Relaxed structures: In0.8125Al0.1875As/Al0.75Ga0.25Sb on InAs(001)

Each layer is strained to the substrate's lattice, and an alloy is one quasirandom cell.

A superlattice of the two layers (Al24As24Ga5In19Sb24), relaxed in r2SCAN:
96
Lattice="8.6069 0 0 0 8.6069 0 0 0 36.3867" pbc="T T T"
Al 4.325 4.331 0.741
In 8.579 4.329 0.714
In 4.328 8.581 0.713
In 8.575 8.578 0.771
As 2.246 4.31 2.092
As 6.357 4.412 2.193
As 2.172 8.604 2.218
As 6.424 8.498 2.319
In 2.195 2.192 3.668
In 6.415 2.186 3.672
In 2.19 6.418 3.679
Al 6.416 6.418 3.685
As 8.507 6.439 5.04
As 0.003 2.157 5.122
As 4.304 2.252 5.246
As 4.404 6.348 5.161
Al 4.32 4.318 6.611
In 8.591 4.32 6.608
In 4.318 8.584 6.615
In 8.588 8.582 6.61
As 2.256 4.314 8.001
As 6.35 4.301 8.027
As 2.161 8.6 8.123
As 6.444 0 8.152
In 2.196 2.195 9.606
In 6.415 2.194 9.612
In 2.195 6.415 9.598
In 6.412 6.412 9.604
As 8.6 2.17 11.081
As 0.001 6.433 11.051
As 4.316 2.256 11.216
As 4.302 6.351 11.188
Al 4.319 4.321 12.614
In 8.586 4.319 12.604
In 4.32 8.592 12.61
In 8.582 8.588 12.567
As 2.25 4.305 13.983
As 2.137 0.002 14.066
As 6.353 4.404 14.068
As 6.462 8.506 14.151
In 2.171 2.178 15.539
In 6.437 2.174 15.529
In 2.168 6.432 15.538
Al 6.435 6.433 15.527
As 8.603 2.167 17.048
As 8.5 6.433 16.953
As 4.407 6.452 16.988
As 4.308 2.156 17.083
Al 8.584 4.322 18.318
Al 4.326 8.587 18.327
Al 8.583 8.585 18.29
Ga 4.328 4.325 18.364
Sb 2.144 8.582 19.841
Sb 2.148 4.327 19.861
Sb 6.462 4.305 19.911
Sb 6.462 8.605 19.891
Al 2.157 2.145 21.39
Al 6.454 2.145 21.447
Al 2.154 6.461 21.439
Al 6.454 6.461 21.451
Sb 4.291 2.149 22.988
Sb 0.016 2.151 22.973
Sb 0.002 6.457 22.996
Sb 4.302 6.458 23.007
Al 0.004 0.008 24.541
Ga 4.303 0.005 24.544
Al 0.004 4.297 24.536
Ga 4.303 4.298 24.542
Sb 2.161 0 26.09
Sb 6.447 0.009 26.092
Sb 2.157 4.305 26.088
Sb 6.452 4.297 26.09
Al 2.156 2.154 27.639
Ga 6.447 2.154 27.64
Al 2.157 6.456 27.646
Al 6.45 6.456 27.648
Sb 8.6 2.143 29.186
Sb 4.308 2.158 29.191
Sb 0.002 6.467 29.204
Sb 4.301 6.452 29.208
Al 0.001 4.297 30.736
Ga 4.303 4.297 30.741
Al 0.001 0.009 30.778
Al 4.304 0.009 30.751
Sb 2.171 0.02 32.332
Sb 6.437 0.007 32.321
Sb 2.158 4.287 32.294
Sb 6.45 4.299 32.282
Al 2.176 6.443 33.848
Al 6.433 6.442 33.848
Al 2.176 2.168 33.911
Al 6.434 2.168 33.869
Sb -0.001 6.469 35.343
Sb 8.587 2.137 35.401
Sb 4.306 6.361 35.424
Sb 4.328 2.246 35.481
